Relaxed structures: Pnma IrSi(011) on P42/mnm ZnF2(101)

2 cells of IrSi(011) on 3 of ZnF2(101), with [100] along [10-1]; the film is strained by +1.9% and −0.2% in the plane and −0.8% along its normal. The learned potential PET-MAD placed the film on the substrate, for up to three pairs of terminations. DFT then relaxed up to 6 Å on each side of the interface, with the rest of the substrate held and the rest of the film rigid, and the same atoms of each slab alone.

The interface (84 F, 32 Ir, 32 Si and 42 Zn atoms), relaxed in r2SCAN+rVV10:
190
Lattice="0 5.6338 0 -14.0489 0 0 0 0 43.2" pbc="T T F"
F -13.109 0.797 7.04
F -8.426 0.797 7.04
F -3.743 0.797 7.04
F -12.651 3.614 7.038
F -7.968 3.614 7.038
F -3.285 3.614 7.038
Zn -11.854 2.051 7.824
Zn -7.171 2.051 7.824
Zn -2.488 2.051 7.824
Zn -13.906 4.866 7.828
Zn -9.223 4.866 7.828
Zn -4.54 4.866 7.828
F -10.78 0.369 8.498
F -6.097 0.369 8.498
F -1.414 0.369 8.498
F -10.294 3.182 8.498
F -5.611 3.182 8.498
F -0.928 3.182 8.498
F -12.625 1.882 9.669
F -7.942 1.882 9.669
F -3.259 1.882 9.669
F -13.132 4.696 9.669
F -8.449 4.696 9.669
F -3.766 4.696 9.669
Zn -11.674 0.238 10.364
Zn -6.991 0.238 10.364
Zn -2.308 0.238 10.364
Zn -9.402 3.054 10.366
Zn -4.719 3.054 10.366
Zn -0.036 3.054 10.366
F -10.284 1.421 11.159
F -5.601 1.421 11.159
F -0.918 1.421 11.159
F -10.79 4.24 11.158
F -6.107 4.24 11.158
F -1.424 4.24 11.158
F -12.631 0.152 12.189
F -7.948 0.152 12.189
F -3.265 0.152 12.189
F -13.125 2.969 12.189
F -8.443 2.969 12.189
F -3.759 2.969 12.189
Zn -9.366 1.331 12.977
Zn -4.683 1.331 12.977
Zn 0 1.331 12.977
Zn -11.707 4.148 12.977
Zn -7.024 4.148 12.977
Zn -2.341 4.148 12.977
F -10.784 2.51 13.766
F -6.101 2.51 13.766
F -1.418 2.51 13.766
F -10.289 5.327 13.766
F -5.606 5.327 13.766
F -0.923 5.327 13.766
F -13.125 1.228 14.793
F -8.443 1.228 14.793
F -3.759 1.228 14.793
F -12.631 4.045 14.793
F -7.948 4.045 14.793
F -3.265 4.045 14.793
Zn -11.707 2.407 15.581
Zn -7.024 2.407 15.581
Zn -2.341 2.407 15.581
Zn -9.366 5.224 15.581
Zn -4.683 5.224 15.581
Zn 0 5.224 15.581
F -10.784 0.769 16.369
F -6.101 0.769 16.369
F -1.418 0.769 16.369
F -10.289 3.585 16.369
F -5.606 3.585 16.369
F -0.923 3.585 16.369
F -12.631 2.304 17.396
F -7.948 2.304 17.396
F -3.265 2.304 17.396
F -13.125 5.121 17.396
F -8.443 5.121 17.396
F -3.759 5.121 17.396
Zn -11.707 0.665 18.184
Zn -7.024 0.665 18.184
Zn -2.341 0.665 18.184
Zn -9.366 3.482 18.184
Zn -4.683 3.482 18.184
Zn 0 3.482 18.184
F -10.289 1.844 18.973
F -5.606 1.844 18.973
F -0.923 1.844 18.973
F -10.784 4.661 18.973
F -6.101 4.661 18.973
F -1.418 4.661 18.973
F -12.675 0.508 19.949
F -13.042 3.328 19.911
F -3.34 0.484 20.022
F -7.937 0.579 20.035
F -8.483 3.428 20.024
F -3.809 3.28 20.157
Zn -11.653 4.521 20.738
Zn -2.36 4.487 20.719
Zn -4.836 1.581 20.758
Zn -13.979 1.763 20.832
Zn -9.396 1.752 20.811
Zn -7.027 4.563 20.864
F -6.326 2.723 21.379
F -1.152 3.225 21.549
F -10.254 0.077 21.579
F -5.622 0.074 21.639
F -1.171 0.28 21.562
F -10.72 2.954 21.629
F -12.658 4.572 22.417
F -12.932 1.639 22.468
F -8.539 1.471 22.719
F -7.929 4.262 22.764
Zn -0.448 4.774 22.99
Zn -7.02 2.487 23.292
Zn -9.452 5.394 23.397
Zn -11.94 2.916 23.472
F -5.291 3.225 23.572
F -2.272 4.286 23.647
F -10.533 4.032 24.152
F -13.819 3.373 24.289
F -6.885 0.652 24.497
F -10.644 1.29 24.457
F -0.103 0.472 24.577
F -3.448 1.364 24.603
Zn -1.559 3.354 25.186
Zn -4.804 3.991 25.197
Si -7.086 0.589 26.183
Si -3.563 1.232 26.232
Si -10.622 1.254 26.19
Si -0.059 0.506 26.251
Ir -9.111 5.117 26.918
Ir -12.631 2.325 27.004
Ir -5.605 2.339 27.044
Ir -2.11 5.064 27.076
Ir -8.562 2.232 27.238
Ir -1.567 2.204 27.324
Ir -12.073 5.21 27.282
Ir -5.073 5.195 27.267
Si -10.599 3.373 27.688
Si -7.14 4.075 27.746
Si -0.042 4.058 27.811
Si -3.601 3.334 27.884
Si -8.48 0.517 28.932
Si -1.408 0.496 29.047
Si -11.964 1.268 28.966
Si -4.94 1.272 29.03
Ir -14.009 2.318 29.785
Ir -6.978 2.31 29.765
Ir -10.488 5.101 29.778
Ir -3.475 5.089 29.768
Ir -9.967 2.284 29.9
Ir -6.465 5.127 29.896
Ir -2.94 2.273 29.977
Ir -13.473 5.134 29.967
Si -11.977 3.335 30.68
Si -4.983 3.345 30.709
Si -8.485 4.073 30.678
Si -1.449 4.065 30.708
Si -9.746 0.51 31.752
Si -2.722 0.51 31.752
Si -13.26 1.265 31.753
Si -6.236 1.265 31.753
Ir -8.251 2.296 32.529
Ir -1.227 2.296 32.529
Ir -11.76 5.114 32.532
Ir -4.736 5.114 32.532
Ir -11.256 2.278 32.715
Ir -4.232 2.278 32.715
Ir -7.743 5.129 32.715
Ir -0.719 5.129 32.715
Si -13.282 3.342 33.477
Si -6.257 3.342 33.477
Si -9.77 4.068 33.484
Si -2.745 4.068 33.484
Si -11.126 0.554 34.669
Si -4.101 0.554 34.669
Si -7.616 1.225 34.669
Si -0.592 1.225 34.669
Ir -9.656 2.378 35.241
Ir -2.632 2.378 35.241
Ir -13.167 5.034 35.236
Ir -6.143 5.034 35.236
Ir -12.605 2.292 35.457
Ir -5.581 2.292 35.457
Ir -9.093 5.118 35.466
Ir -2.068 5.118 35.466
Si -7.624 3.3 36.111
Si -0.6 3.3 36.111
Si -11.139 4.112 36.113
Si -4.115 4.112 36.113

The strained slab of Pnma IrSi(011) alone (32 Ir and 32 Si atoms), relaxed in r2SCAN+rVV10:
64
Lattice="0 5.6338 0 -14.0489 0 0 0 0 23.04" pbc="T T F"
Si -7.066 0.427 6.638
Si -0.042 0.427 6.638
Si -10.579 1.196 6.638
Si -3.554 1.196 6.638
Ir -12.606 2.241 7.246
Ir -5.582 2.241 7.246
Ir -9.094 5.016 7.246
Ir -2.069 5.016 7.246
Ir -8.564 2.137 7.538
Ir -1.54 2.137 7.538
Ir -12.076 5.12 7.54
Ir -5.052 5.12 7.54
Si -10.599 3.304 8.061
Si -3.574 3.304 8.061
Si -7.087 3.952 8.061
Si -0.063 3.952 8.061
Si -8.491 0.423 9.256
Si -1.466 0.423 9.256
Si -12.002 1.2 9.256
Si -4.978 1.2 9.256
Ir -14.038 2.235 10.059
Ir -7.014 2.235 10.059
Ir -10.527 5.021 10.06
Ir -3.502 5.021 10.06
Ir -10.004 2.207 10.215
Ir -2.979 2.207 10.215
Ir -13.516 5.049 10.215
Ir -6.492 5.049 10.215
Si -12.024 3.263 10.971
Si -4.999 3.263 10.971
Si -8.512 3.994 10.971
Si -1.487 3.994 10.971
Si -9.772 0.434 12.03
Si -2.748 0.434 12.03
Si -13.286 1.189 12.032
Si -6.261 1.189 12.032
Ir -8.277 2.22 12.807
Ir -1.252 2.22 12.807
Ir -11.786 5.038 12.81
Ir -4.762 5.038 12.81
Ir -11.282 2.202 12.994
Ir -4.258 2.202 12.994
Ir -7.769 5.053 12.993
Ir -0.744 5.053 12.993
Si -13.307 3.266 13.756
Si -6.283 3.266 13.756
Si -9.795 3.992 13.762
Si -2.771 3.992 13.762
Si -11.151 0.478 14.947
Si -4.127 0.478 14.947
Si -7.642 1.148 14.947
Si -0.617 1.148 14.947
Ir -9.682 2.302 15.519
Ir -2.658 2.302 15.519
Ir -13.193 4.957 15.514
Ir -6.169 4.957 15.514
Ir -12.631 2.216 15.736
Ir -5.606 2.216 15.736
Ir -9.119 5.042 15.745
Ir -2.094 5.042 15.745
Si -7.65 3.224 16.39
Si -0.625 3.224 16.39
Si -11.165 4.036 16.392
Si -4.14 4.036 16.392
